Relaxed surfaces of Ag (P63/mmc)

Miller indices refer to the conventional cell with roughly a = 2.9 Å, c = 4.8 Å. A slab's termination, or an adsorbate's site, needn't be the most stable one. Unless it was free, the lattice is the bulk crystal's, which may come from another functional.

A (0001) slab with O2H added as an adsorbate (Ag28HO2), relaxed in r2SCAN with the first 14 atoms held:
31
Lattice="-1.4489 7.5285 0 -7.2443 2.5095 0 0 0 21.5453" pbc="T T F"
Ag -2.898 1.673 5.979
Ag -7.244 4.183 5.979
Ag -4.347 4.183 5.979
Ag -1.449 4.183 5.979
Ag -5.795 6.692 5.979
Ag -2.898 6.692 5.979
Ag -7.244 9.202 5.979
Ag -1.449 0.837 8.338
Ag -5.795 3.346 8.338
Ag -2.898 3.346 8.338
Ag -7.244 5.856 8.338
Ag -4.347 5.856 8.338
Ag -1.449 5.856 8.338
Ag -5.795 8.365 8.338
Ag -2.906 1.678 10.716
Ag -7.22 4.166 10.704
Ag -4.352 4.167 10.711
Ag -1.462 4.17 10.696
Ag -5.795 6.717 10.704
Ag -2.895 6.692 10.676
Ag -7.238 9.196 10.708
Ag -1.453 0.819 13.03
Ag -7.241 5.838 13.032
Ag -1.481 5.848 13.021
Ag -4.344 5.862 13.025
Ag -5.843 3.375 13.079
Ag -2.838 3.374 13.062
Ag -5.802 8.289 13.081
O -4.933 2.153 14.784
O -3.675 2.77 15.256
H -4.018 3.46 15.84
